Relaxed structures from a DFT study of the fcc Rh(111) / 3.6 S atoms per nm² / fcc Rh(111) junction

They can include metastable forms and reference structures, such as a clean host or a free molecule. Learned potentials proposed many of the starting structures, and made any amorphous part.

The stack (Rh88S2), relaxed in r2SCAN under constraints:
90
Lattice="8.0623 0 0 -4.0312 6.9822 0 0 0 33" pbc="T T F"
Rh 0 1.552 6.5
Rh 2.687 1.552 6.5
Rh 5.375 1.552 6.5
Rh -1.344 3.879 6.5
Rh 1.344 3.879 6.5
Rh 4.031 3.879 6.5
Rh -2.687 6.206 6.5
Rh 0 6.206 6.5
Rh 2.687 6.206 6.5
Rh 1.344 0.776 8.694
Rh 4.031 0.776 8.694
Rh 6.719 0.776 8.694
Rh 0 3.103 8.694
Rh 2.687 3.103 8.694
Rh 5.375 3.103 8.694
Rh -1.344 5.431 8.694
Rh 1.344 5.431 8.694
Rh 4.031 5.431 8.694
Rh 2.679 0.006 10.873
Rh 8.05 0.008 10.863
Rh -1.339 2.342 10.852
Rh 1.336 2.34 10.866
Rh 4.037 2.324 10.859
Rh -0.014 4.662 10.858
Rh 2.673 4.656 10.866
Rh 5.366 4.659 10.872
Rh 1.334 6.971 10.851
Rh 5.424 1.522 12.98
Rh -2.723 6.225 13.044
Rh -0.009 1.562 13.075
Rh 2.671 1.594 13.065
Rh -1.403 3.913 13.115
Rh 1.287 3.91 13.071
Rh 3.984 3.871 13.064
Rh -0.06 6.238 13.114
Rh 2.673 6.209 13.074
Rh 1.434 0.722 15.295
Rh 6.82 0.716 15.296
Rh 4.6 1.989 15.298
Rh -0.04 3.087 15.298
Rh 2.501 3.211 15.298
S -2.212 3.906 15.297
Rh 4.122 5.377 15.295
Rh 1.339 5.473 15.297
S -0.464 6.93 15.297
Rh -0.006 1.558 17.516
Rh 2.674 1.593 17.53
Rh -1.402 3.911 17.48
Rh 1.287 3.908 17.522
Rh 3.986 3.868 17.532
Rh -0.061 6.234 17.48
Rh 2.675 6.205 17.517
Rh 5.426 1.518 17.617
Rh -2.722 6.223 17.554
Rh 2.679 0.005 19.712
Rh 8.048 0.007 19.718
Rh -1.337 2.342 19.734
Rh 1.334 2.339 19.715
Rh 4.036 2.322 19.727
Rh -0.016 4.662 19.728
Rh 2.67 4.655 19.715
Rh 5.365 4.656 19.713
Rh 1.333 6.966 19.736
Rh 1.346 0.772 21.928
Rh 4.032 0.77 21.928
Rh 6.726 0.768 21.917
Rh 0.009 3.096 21.923
Rh 2.691 3.097 21.929
Rh 5.377 3.1 21.927
Rh -1.35 5.43 21.922
Rh 1.35 5.42 21.923
Rh 4.033 5.426 21.928
Rh -0.003 1.55 24.096
Rh 2.685 1.55 24.096
Rh 5.372 1.55 24.096
Rh -1.346 3.877 24.096
Rh 1.341 3.877 24.096
Rh 4.029 3.877 24.096
Rh -2.69 6.205 24.096
Rh -0.003 6.205 24.096
Rh 2.685 6.205 24.096
Rh 1.341 2.326 26.291
Rh 4.029 2.326 26.291
Rh 6.716 2.326 26.291
Rh -0.003 4.653 26.291
Rh 2.685 4.653 26.291
Rh 5.372 4.653 26.291
Rh -1.346 6.98 26.291
Rh 1.341 6.98 26.291
Rh 4.029 6.98 26.291

The stack (Rh88S2), relaxed in r2SCAN under constraints:
90
Lattice="8.0623 0 0 -4.0312 6.9822 0 0 0 33" pbc="T T F"
Rh 0 1.552 6.5
Rh 2.687 1.552 6.5
Rh 5.375 1.552 6.5
Rh -1.344 3.879 6.5
Rh 1.344 3.879 6.5
Rh 4.031 3.879 6.5
Rh -2.687 6.206 6.5
Rh 0 6.206 6.5
Rh 2.687 6.206 6.5
Rh 1.344 0.776 8.694
Rh 4.031 0.776 8.694
Rh 6.719 0.776 8.694
Rh 0 3.103 8.694
Rh 2.687 3.103 8.694
Rh 5.375 3.103 8.694
Rh -1.344 5.431 8.694
Rh 1.344 5.431 8.694
Rh 4.031 5.431 8.694
Rh 0 0.009 10.873
Rh 2.689 0.011 10.867
Rh 5.373 0.011 10.867
Rh -1.345 2.331 10.863
Rh 1.345 2.331 10.863
Rh 4.031 2.333 10.861
Rh 0 4.65 10.869
Rh -2.686 4.658 10.863
Rh 2.686 4.658 10.863
Rh 0 1.537 13.072
Rh 2.694 1.539 13.076
Rh 5.368 1.539 13.076
Rh -1.346 3.871 13.079
Rh 1.346 3.871 13.079
Rh 4.031 3.887 13.064
Rh -2.67 6.207 13.056
Rh 0 6.191 13.061
Rh 2.67 6.207 13.056
Rh 0 3.068 15.238
Rh 4.031 5.492 15.174
Rh 4.031 0.715 15.267
Rh 1.348 0.77 15.274
Rh 6.714 0.77 15.274
Rh 2.718 3.074 15.26
Rh 5.344 3.074 15.26
Rh -1.341 5.367 15.31
Rh 1.342 5.367 15.31
Rh 0 0.121 17.493
Rh 4.031 2.115 17.494
Rh -1.344 2.439 17.496
Rh 1.344 2.439 17.496
Rh 4.033 4.543 17.494
S -1.743 4.673 17.494
S 1.747 4.673 17.495
Rh -1.379 6.961 17.492
Rh 1.379 6.961 17.492
Rh 4.031 0.718 19.72
Rh 1.348 0.77 19.716
Rh 6.714 0.77 19.716
Rh 0 3.069 19.748
Rh 2.717 3.074 19.727
Rh 5.345 3.074 19.727
Rh -1.342 5.369 19.678
Rh 1.343 5.369 19.678
Rh 4.031 5.493 19.811
Rh 0 1.54 21.929
Rh 2.695 1.543 21.924
Rh 5.368 1.543 21.924
Rh -1.344 3.874 21.918
Rh 1.344 3.874 21.918
Rh 4.031 3.89 21.932
Rh -2.672 6.208 21.939
Rh 0 6.196 21.933
Rh 2.672 6.208 21.939
Rh 0 0.005 24.097
Rh 2.687 0.005 24.097
Rh 5.375 0.005 24.097
Rh -1.344 2.332 24.097
Rh 1.344 2.332 24.097
Rh 4.031 2.332 24.097
Rh -2.687 4.66 24.097
Rh 0 4.66 24.097
Rh 2.687 4.66 24.097
Rh 1.344 0.781 26.291
Rh 4.031 0.781 26.291
Rh 6.719 0.781 26.291
Rh 0 3.108 26.291
Rh 2.687 3.108 26.291
Rh 5.375 3.108 26.291
Rh -1.344 5.436 26.291
Rh 1.344 5.436 26.291
Rh 4.031 5.436 26.291

The stack (Rh88S2), relaxed in r2SCAN under constraints:
90
Lattice="8.0623 0 0 -4.0312 6.9822 0 0 0 33" pbc="T T F"
Rh 0 1.552 6.5
Rh 2.687 1.552 6.5
Rh 5.375 1.552 6.5
Rh -1.344 3.879 6.5
Rh 1.344 3.879 6.5
Rh 4.031 3.879 6.5
Rh -2.687 6.206 6.5
Rh 0 6.206 6.5
Rh 2.687 6.206 6.5
Rh 1.344 0.776 8.694
Rh 4.031 0.776 8.694
Rh 6.719 0.776 8.694
Rh 0 3.103 8.694
Rh 2.687 3.103 8.694
Rh 5.375 3.103 8.694
Rh -1.344 5.431 8.694
Rh 1.344 5.431 8.694
Rh 4.031 5.431 8.694
Rh 0.008 0.005 10.872
Rh 2.699 0.007 10.863
Rh 1.352 2.339 10.866
Rh 4.026 2.342 10.853
Rh 6.713 2.323 10.858
Rh -2.68 4.658 10.871
Rh 0.014 4.656 10.866
Rh 2.7 4.662 10.857
Rh 1.353 6.97 10.852
Rh 5.33 1.525 12.983
Rh -2.653 6.226 13.044
Rh 0.017 1.596 13.062
Rh 2.699 1.561 13.08
Rh -1.296 3.871 13.061
Rh 1.405 3.913 13.071
Rh 4.092 3.914 13.115
Rh 0.016 6.212 13.079
Rh 2.749 6.24 13.115
Rh 1.244 0.719 15.288
Rh 3.925 0.714 15.297
Rh 6.144 1.995 15.311
Rh 2.725 3.087 15.292
Rh 0.186 3.21 15.285
S 4.894 3.908 15.298
Rh -1.442 5.372 15.288
Rh 1.347 5.471 15.291
S 3.144 6.937 15.298
Rh 2.68 1.548 17.528
Rh -0.002 1.583 17.526
Rh -1.317 3.861 17.527
Rh 1.382 3.901 17.53
Rh 4.064 3.902 17.475
Rh -2.668 6.217 17.548
Rh -0.007 6.203 17.528
Rh 2.724 6.223 17.475
Rh 5.309 1.514 17.626
Rh 1.332 0.772 19.723
Rh 6.714 0.772 19.724
Rh 0.006 3.106 19.717
Rh 2.692 3.108 19.717
Rh 5.37 3.101 19.724
Rh -1.353 5.423 19.723
Rh 1.351 5.432 19.718
Rh 4.032 5.43 19.715
Rh 4.005 0.76 19.751
Rh 1.325 2.319 21.923
Rh 4.016 2.319 21.924
Rh 6.705 2.321 21.918
Rh -0.017 4.645 21.922
Rh 2.673 4.648 21.921
Rh 5.358 4.645 21.921
Rh -1.371 6.968 21.936
Rh 1.329 6.976 21.925
Rh 4.013 6.974 21.921
Rh -0.013 1.545 24.096
Rh 2.675 1.545 24.096
Rh 5.362 1.545 24.096
Rh -1.357 3.872 24.096
Rh 1.331 3.872 24.096
Rh 4.018 3.872 24.096
Rh -2.7 6.2 24.096
Rh -0.013 6.2 24.096
Rh 2.675 6.2 24.096
Rh 1.331 0.769 26.29
Rh 4.018 0.769 26.29
Rh 6.706 0.769 26.29
Rh -0.013 3.097 26.29
Rh 2.675 3.097 26.29
Rh 5.362 3.097 26.29
Rh -1.357 5.424 26.29
Rh 1.331 5.424 26.29
Rh 4.018 5.424 26.29

The stack (Rh88S2), relaxed in r2SCAN under constraints:
90
Lattice="8.0623 0 0 -4.0312 6.9822 0 0 0 33" pbc="T T F"
Rh 0 1.552 6.5
Rh 2.687 1.552 6.5
Rh 5.375 1.552 6.5
Rh -1.344 3.879 6.5
Rh 1.344 3.879 6.5
Rh 4.031 3.879 6.5
Rh -2.687 6.206 6.5
Rh 0 6.206 6.5
Rh 2.687 6.206 6.5
Rh 1.344 0.776 8.694
Rh 4.031 0.776 8.694
Rh 6.719 0.776 8.694
Rh 0 3.103 8.694
Rh 2.687 3.103 8.694
Rh 5.375 3.103 8.694
Rh -1.344 5.431 8.694
Rh 1.344 5.431 8.694
Rh 4.031 5.431 8.694
Rh 4.022 2.333 10.839
Rh -1.338 2.322 10.857
Rh 1.345 2.325 10.86
Rh -2.671 4.645 10.866
Rh 0.01 4.649 10.866
Rh 2.692 4.656 10.86
Rh -4.014 6.973 10.862
Rh -1.326 6.974 10.866
Rh 1.352 6.979 10.857
Rh 5.328 1.579 12.976
Rh 1.378 3.86 13.041
Rh 0.015 1.512 13.064
Rh 2.694 1.545 13.071
Rh -1.295 3.855 13.117
Rh 4.041 3.876 13.07
Rh -2.636 6.177 13.06
Rh 0.046 6.178 13.117
Rh 2.73 6.214 13.065
Rh 2.733 0.014 15.306
Rh 6.154 1.106 15.302
Rh 1.259 2.379 15.306
Rh 3.937 2.382 15.303
S -0.875 3.145 15.291
Rh 5.385 4.609 15.305
Rh 2.601 4.704 15.306
S 0.874 6.174 15.292
Rh -3.834 6.869 15.306
Rh 0.015 1.506 17.516
Rh 2.701 1.54 17.502
Rh -1.27 3.843 17.464
Rh 1.381 3.86 17.542
Rh 4.052 3.875 17.503
Rh -2.617 6.169 17.511
Rh 0.07 6.166 17.466
Rh 2.738 6.219 17.515
Rh 5.324 1.584 17.622
Rh 1.348 0.766 19.711
Rh 4.013 0.756 19.745
Rh 6.722 0.774 19.726
Rh 0.005 3.092 19.707
Rh 2.698 3.097 19.719
Rh 5.383 3.129 19.746
Rh -1.329 5.423 19.728
Rh 1.355 5.431 19.707
Rh 4.042 5.432 19.711
Rh 0.012 1.544 21.931
Rh 2.699 1.547 21.93
Rh 5.383 1.548 21.934
Rh -1.326 3.869 21.93
Rh 1.357 3.872 21.931
Rh 4.042 3.872 21.931
Rh -2.675 6.2 21.933
Rh 0.018 6.198 21.931
Rh 2.701 6.201 21.931
Rh -1.332 2.321 24.095
Rh 1.355 2.321 24.095
Rh 4.043 2.321 24.095
Rh -2.676 4.648 24.095
Rh 0.012 4.648 24.095
Rh 2.699 4.648 24.095
Rh -4.019 6.976 24.095
Rh -1.332 6.976 24.095
Rh 1.355 6.976 24.095
Rh 1.355 0.769 26.29
Rh 4.043 0.769 26.29
Rh 6.73 0.769 26.29
Rh 0.012 3.097 26.29
Rh 2.699 3.097 26.29
Rh 5.387 3.097 26.29
Rh -1.332 5.424 26.29
Rh 1.355 5.424 26.29
Rh 4.043 5.424 26.29

The stack (Rh88S2), relaxed in r2SCAN under constraints:
90
Lattice="8.0623 0 0 -4.0312 6.9822 0 0 0 33" pbc="T T F"
Rh 0 1.552 6.5
Rh 2.687 1.552 6.5
Rh 5.375 1.552 6.5
Rh -1.344 3.879 6.5
Rh 1.344 3.879 6.5
Rh 4.031 3.879 6.5
Rh -2.687 6.206 6.5
Rh 0 6.206 6.5
Rh 2.687 6.206 6.5
Rh 1.344 0.776 8.694
Rh 4.031 0.776 8.694
Rh 6.719 0.776 8.694
Rh 0 3.103 8.694
Rh 2.687 3.103 8.694
Rh 5.375 3.103 8.694
Rh -1.344 5.431 8.694
Rh 1.344 5.431 8.694
Rh 4.031 5.431 8.694
Rh 2.685 -0.001 10.865
Rh 5.37 0.002 10.87
Rh 8.048 0.007 10.854
Rh 1.34 2.33 10.867
Rh 4.029 2.328 10.87
Rh 6.715 2.33 10.87
Rh 0 4.655 10.871
Rh 2.682 4.656 10.867
Rh 5.373 4.656 10.866
Rh -2.702 6.216 13.038
Rh 2.707 1.544 13.073
Rh 5.388 1.545 13.076
Rh 0.004 1.552 13.069
Rh -1.336 3.875 13.066
Rh 1.363 3.869 13.072
Rh 4.048 3.868 13.073
Rh 0.008 6.203 13.066
Rh 2.689 6.203 13.069
Rh 6.75 0.758 15.243
Rh -1.394 5.46 15.162
Rh 1.351 0.771 15.266
Rh 4.079 0.753 15.317
Rh 0.038 3.116 15.262
Rh 2.739 3.074 15.26
Rh 5.42 3.074 15.316
Rh 1.352 5.392 15.262
Rh 4.038 5.427 15.267
S 4.498 0.039 17.494
Rh 2.697 1.504 17.491
Rh -0.09 1.607 17.493
S 6.249 3.07 17.494
Rh 1.54 3.766 17.497
Rh 4.077 3.893 17.49
Rh -0.567 4.984 17.488
Rh -2.787 6.263 17.489
Rh 2.595 6.257 17.493
Rh 4.084 0.748 19.67
Rh 1.358 0.768 19.715
Rh 6.756 0.755 19.745
Rh 0.047 3.108 19.728
Rh 2.748 3.068 19.73
Rh 5.425 3.072 19.67
Rh 1.362 5.388 19.728
Rh 4.044 5.421 19.715
Rh -1.384 5.453 19.816
Rh 0.011 1.548 21.928
Rh 2.71 1.538 21.924
Rh 5.391 1.542 21.923
Rh -1.33 3.872 21.932
Rh 1.367 3.866 21.928
Rh 4.054 3.867 21.924
Rh -2.692 6.209 21.95
Rh 0.012 6.197 21.933
Rh 2.695 6.199 21.928
Rh -1.338 2.323 24.095
Rh 1.35 2.323 24.095
Rh 4.037 2.323 24.095
Rh -2.681 4.651 24.095
Rh 0.006 4.651 24.095
Rh 2.694 4.651 24.095
Rh -4.025 6.978 24.095
Rh -1.338 6.978 24.095
Rh 1.35 6.978 24.095
Rh 1.35 0.772 26.289
Rh 4.037 0.772 26.289
Rh 6.725 0.772 26.289
Rh 0.006 3.099 26.289
Rh 2.694 3.099 26.289
Rh 5.381 3.099 26.289
Rh -1.338 5.426 26.289
Rh 1.35 5.426 26.289
Rh 4.037 5.426 26.289

The stack (Rh88S2), relaxed in r2SCAN under constraints:
90
Lattice="8.0623 0 0 -4.0312 6.9822 0 0 0 33" pbc="T T F"
Rh 0 1.552 6.5
Rh 2.687 1.552 6.5
Rh 5.375 1.552 6.5
Rh -1.344 3.879 6.5
Rh 1.344 3.879 6.5
Rh 4.031 3.879 6.5
Rh -2.687 6.206 6.5
Rh 0 6.206 6.5
Rh 2.687 6.206 6.5
Rh 1.344 0.776 8.694
Rh 4.031 0.776 8.694
Rh 6.719 0.776 8.694
Rh 0 3.103 8.694
Rh 2.687 3.103 8.694
Rh 5.375 3.103 8.694
Rh -1.344 5.431 8.694
Rh 1.344 5.431 8.694
Rh 4.031 5.431 8.694
Rh 2.684 0.002 10.869
Rh -1.335 2.322 10.873
Rh 1.346 2.327 10.867
Rh 4.033 2.324 10.857
Rh -2.683 4.655 10.857
Rh 0.013 4.651 10.869
Rh 2.694 4.651 10.862
Rh -4.03 6.981 10.867
Rh 1.352 6.973 10.868
Rh 5.364 1.529 13.042
Rh -1.328 3.902 13.045
Rh -0.012 1.561 13.074
Rh 2.683 1.556 13.075
Rh 1.342 3.89 13.085
Rh 4.041 3.874 13.057
Rh -2.692 6.21 13.074
Rh -0.006 6.211 13.071
Rh 2.679 6.205 13.086
Rh 5.449 3.061 15.127
Rh 1.305 0.799 15.233
Rh 3.97 0.804 15.305
Rh 6.704 0.769 15.287
Rh 0.001 3.119 15.287
Rh 2.692 3.151 15.276
Rh 3.992 5.404 15.277
Rh -1.398 5.471 15.304
Rh 1.293 5.46 15.3
Rh 5.299 0.067 17.534
S 3.551 1.53 17.497
Rh -1.222 2.26 17.485
Rh 1.405 2.303 17.466
Rh 4.669 3.52 17.458
Rh -0.094 4.692 17.533
Rh 2.516 4.756 17.529
S -2.232 5.483 17.496
Rh -3.979 6.945 17.465
Rh 0.036 1.533 19.696
Rh 2.733 1.523 19.69
Rh 5.407 1.579 19.729
Rh -1.351 3.841 19.727
Rh 1.338 3.872 19.713
Rh -2.637 6.186 19.69
Rh 2.694 6.218 19.714
Rh 3.971 3.916 19.848
Rh 0.029 6.193 19.759
Rh 1.337 0.782 21.933
Rh 4.022 0.781 21.933
Rh 6.715 0.787 21.927
Rh -0.01 3.103 21.926
Rh 5.355 3.116 21.944
Rh -1.351 5.438 21.932
Rh 1.341 5.433 21.937
Rh 2.666 3.095 21.954
Rh 4.029 5.456 21.954
Rh 2.674 0.01 24.105
Rh 5.362 0.01 24.105
Rh 8.049 0.01 24.105
Rh 1.33 2.337 24.105
Rh 4.018 2.337 24.105
Rh 6.705 2.337 24.105
Rh -0.013 4.664 24.105
Rh 2.674 4.664 24.105
Rh 5.362 4.664 24.105
Rh -0.013 1.561 26.299
Rh 2.674 1.561 26.299
Rh 5.362 1.561 26.299
Rh -1.357 3.889 26.299
Rh 1.33 3.889 26.299
Rh 4.018 3.889 26.299
Rh -2.701 6.216 26.299
Rh -0.013 6.216 26.299
Rh 2.674 6.216 26.299

The stack (Rh88S2), relaxed in r2SCAN under constraints:
90
Lattice="8.0623 0 0 -4.0312 6.9822 0 0 0 33" pbc="T T F"
Rh 0 1.552 6.5
Rh 2.687 1.552 6.5
Rh 5.375 1.552 6.5
Rh -1.344 3.879 6.5
Rh 1.344 3.879 6.5
Rh 4.031 3.879 6.5
Rh -2.687 6.206 6.5
Rh 0 6.206 6.5
Rh 2.687 6.206 6.5
Rh 1.344 0.776 8.694
Rh 4.031 0.776 8.694
Rh 6.719 0.776 8.694
Rh 0 3.103 8.694
Rh 2.687 3.103 8.694
Rh 5.375 3.103 8.694
Rh -1.344 5.431 8.694
Rh 1.344 5.431 8.694
Rh 4.031 5.431 8.694
Rh 5.383 0.01 10.847
Rh -0.006 0.017 10.861
Rh 2.694 0 10.852
Rh -1.35 2.338 10.876
Rh 1.342 2.33 10.875
Rh 4.031 2.332 10.866
Rh 0.004 4.648 10.85
Rh -2.687 4.658 10.862
Rh 2.687 4.664 10.864
Rh 4.017 3.917 13.041
Rh 0.041 6.184 12.977
Rh -2.715 6.252 13.03
Rh 2.664 1.529 13.071
Rh -0.032 1.592 13.099
Rh 5.348 1.59 13.091
Rh 1.344 3.882 13.089
Rh -1.36 3.953 13.105
Rh 2.694 6.222 13.088
Rh 3.766 0.259 15.295
Rh 1.236 0.836 15.29
Rh 6.684 0.772 15.323
S 4.887 2.205 15.293
Rh 2.747 3.043 15.266
Rh -0.056 3.197 15.325
S -1.551 5.018 15.288
Rh 1.497 5.338 15.296
Rh 4.184 5.4 15.265
Rh 1.398 2.317 17.5
Rh 4.122 2.297 17.496
Rh 2.784 4.624 17.49
Rh -2.569 4.653 17.483
Rh 1.381 6.927 17.519
Rh -3.985 6.96 17.498
Rh -1.259 2.312 17.551
Rh 0.099 4.632 17.562
Rh -1.338 6.981 17.614
Rh 0.057 1.53 19.712
Rh 2.741 1.541 19.73
Rh 5.425 1.528 19.712
Rh -1.293 3.859 19.718
Rh 1.412 3.856 19.716
Rh 4.095 3.856 19.701
Rh -2.648 6.182 19.731
Rh 0.046 6.187 19.731
Rh 2.741 6.18 19.702
Rh 1.381 0.751 21.912
Rh 4.078 0.754 21.929
Rh 6.763 0.752 21.918
Rh 0.049 3.082 21.923
Rh 2.733 3.08 21.906
Rh 5.427 3.079 21.919
Rh -1.298 5.407 21.926
Rh 1.39 5.411 21.924
Rh 4.071 5.402 21.921
Rh -1.294 2.304 24.091
Rh 1.393 2.304 24.091
Rh 4.08 2.304 24.091
Rh -2.638 4.631 24.091
Rh 0.049 4.631 24.091
Rh 2.737 4.631 24.091
Rh -3.982 6.959 24.091
Rh -1.294 6.959 24.091
Rh 1.393 6.959 24.091
Rh 0.049 1.528 26.285
Rh 2.737 1.528 26.285
Rh 5.424 1.528 26.285
Rh -1.294 3.856 26.285
Rh 1.393 3.856 26.285
Rh 4.08 3.856 26.285
Rh -2.638 6.183 26.285
Rh 0.049 6.183 26.285
Rh 2.737 6.183 26.285

The stack (Rh88S2), relaxed in r2SCAN under constraints:
90
Lattice="8.0623 0 0 -4.0312 6.9822 0 0 0 33" pbc="T T F"
Rh 0 1.552 6.5
Rh 2.687 1.552 6.5
Rh 5.375 1.552 6.5
Rh -1.344 3.879 6.5
Rh 1.344 3.879 6.5
Rh 4.031 3.879 6.5
Rh -2.687 6.206 6.5
Rh 0 6.206 6.5
Rh 2.687 6.206 6.5
Rh 1.344 0.776 8.694
Rh 4.031 0.776 8.694
Rh 6.719 0.776 8.694
Rh 0 3.103 8.694
Rh 2.687 3.103 8.694
Rh 5.375 3.103 8.694
Rh -1.344 5.431 8.694
Rh 1.344 5.431 8.694
Rh 4.031 5.431 8.694
Rh 6.716 2.322 10.845
Rh 2.689 -0.001 10.871
Rh 8.059 0.003 10.864
Rh 1.338 2.329 10.867
Rh 4.031 2.325 10.867
Rh -2.687 4.657 10.872
Rh 0.009 4.66 10.853
Rh 2.685 4.66 10.858
Rh 1.347 6.977 10.853
Rh -1.34 3.889 13.039
Rh -0.003 1.554 13.055
Rh 2.675 1.559 13.067
Rh 5.348 1.552 13.066
Rh 1.341 3.894 13.071
Rh 4.003 3.9 13.071
Rh -2.688 6.202 13.067
Rh 0.004 6.198 13.056
Rh 2.692 6.206 13.079
S 5.819 2.861 14.951
Rh 3.964 0.737 15.28
Rh 1.295 0.836 15.289
Rh 6.682 0.768 15.301
Rh 2.679 3.115 15.291
Rh -0.007 3.175 15.286
Rh 1.368 5.412 15.269
Rh 4.044 5.401 15.289
S -1.587 5.913 15.614
Rh -0.076 1.575 17.527
Rh 2.651 1.583 17.513
Rh 5.315 1.552 17.522
Rh -1.406 3.85 17.526
Rh 1.296 3.884 17.488
Rh 3.973 3.87 17.501
Rh -0.047 6.185 17.477
Rh 2.636 6.208 17.505
Rh -2.773 6.209 17.553
Rh 2.629 0.007 19.707
Rh 5.317 0.005 19.704
Rh 7.988 0.016 19.727
Rh 1.288 2.336 19.696
Rh 3.976 2.332 19.699
Rh 6.656 2.33 19.713
Rh -0.055 4.662 19.694
Rh 2.629 4.663 19.703
Rh 5.313 4.664 19.702
Rh 1.286 0.783 21.908
Rh 3.968 0.784 21.911
Rh 6.652 0.792 21.914
Rh -0.058 3.11 21.91
Rh 2.63 3.109 21.909
Rh 5.313 3.114 21.908
Rh -1.402 5.436 21.909
Rh 1.285 5.435 21.882
Rh 3.973 5.438 21.912
Rh -0.059 1.559 24.078
Rh 2.628 1.559 24.078
Rh 5.316 1.559 24.078
Rh -1.403 3.887 24.078
Rh 1.284 3.887 24.078
Rh 3.972 3.887 24.078
Rh -2.747 6.214 24.078
Rh -0.059 6.214 24.078
Rh 2.628 6.214 24.078
Rh 2.628 0.008 26.272
Rh 5.316 0.008 26.272
Rh 8.003 0.008 26.272
Rh 1.284 2.335 26.272
Rh 3.972 2.335 26.272
Rh 6.659 2.335 26.272
Rh -0.059 4.663 26.272
Rh 2.628 4.663 26.272
Rh 5.316 4.663 26.272

The stack (Rh88S2), relaxed in r2SCAN under constraints:
90
Lattice="8.0623 0 0 -4.0312 6.9822 0 0 0 33" pbc="T T F"
Rh 0 1.552 6.5
Rh 2.687 1.552 6.5
Rh 5.375 1.552 6.5
Rh -1.344 3.879 6.5
Rh 1.344 3.879 6.5
Rh 4.031 3.879 6.5
Rh -2.687 6.206 6.5
Rh 0 6.206 6.5
Rh 2.687 6.206 6.5
Rh 1.344 0.776 8.694
Rh 4.031 0.776 8.694
Rh 6.719 0.776 8.694
Rh 0 3.103 8.694
Rh 2.687 3.103 8.694
Rh 5.375 3.103 8.694
Rh -1.344 5.431 8.694
Rh 1.344 5.431 8.694
Rh 4.031 5.431 8.694
Rh 0.007 0.009 10.847
Rh 2.681 0.016 10.861
Rh 5.381 0 10.852
Rh -1.344 2.331 10.865
Rh 1.337 2.337 10.876
Rh 4.03 2.33 10.875
Rh 2.69 4.648 10.852
Rh -2.688 4.664 10.863
Rh 0.001 4.657 10.862
Rh -1.359 3.916 13.04
Rh 2.726 6.186 12.98
Rh -0.028 6.252 13.03
Rh 5.352 1.53 13.07
Rh -0.025 1.589 13.091
Rh 2.657 1.591 13.099
Rh 4.03 3.883 13.089
Rh 1.328 3.952 13.107
Rh -2.682 6.222 13.088
Rh 6.464 0.273 15.301
Rh 1.312 0.774 15.324
Rh 3.929 0.834 15.295
S -0.483 2.22 15.288
Rh 5.432 3.047 15.266
Rh 2.635 3.193 15.326
S 1.139 5.018 15.292
Rh 4.181 5.342 15.3
Rh -1.193 5.402 15.264
Rh -1.251 2.291 17.483
Rh 1.427 2.315 17.539
Rh 4.088 2.318 17.493
Rh -2.584 4.619 17.478
Rh 0.128 4.649 17.463
Rh -3.993 6.926 17.507
Rh -1.299 6.957 17.488
Rh 2.789 4.632 17.553
Rh 1.341 6.979 17.609
Rh 0.047 1.524 19.709
Rh 2.737 1.528 19.714
Rh 5.424 1.537 19.737
Rh -1.284 3.849 19.698
Rh 1.393 3.859 19.716
Rh 4.092 3.858 19.719
Rh -2.641 6.177 19.695
Rh 0.025 6.172 19.735
Rh 2.732 6.185 19.73
Rh -1.296 2.302 21.923
Rh 1.392 2.301 21.928
Rh 4.081 2.302 21.924
Rh -2.634 4.628 21.921
Rh 0.053 4.627 21.927
Rh 2.74 4.631 21.931
Rh -3.981 6.956 21.927
Rh -1.296 6.961 21.924
Rh 1.389 6.958 21.934
Rh 1.393 0.75 24.09
Rh 4.08 0.75 24.09
Rh 6.767 0.75 24.09
Rh 0.049 3.077 24.09
Rh 2.736 3.077 24.09
Rh 5.424 3.077 24.09
Rh -1.295 5.405 24.09
Rh 1.393 5.405 24.09
Rh 4.08 5.405 24.09
Rh 0.049 1.526 26.285
Rh 2.736 1.526 26.285
Rh 5.424 1.526 26.285
Rh -1.295 3.853 26.285
Rh 1.393 3.853 26.285
Rh 4.08 3.853 26.285
Rh -2.639 6.181 26.285
Rh 0.049 6.181 26.285
Rh 2.736 6.181 26.285
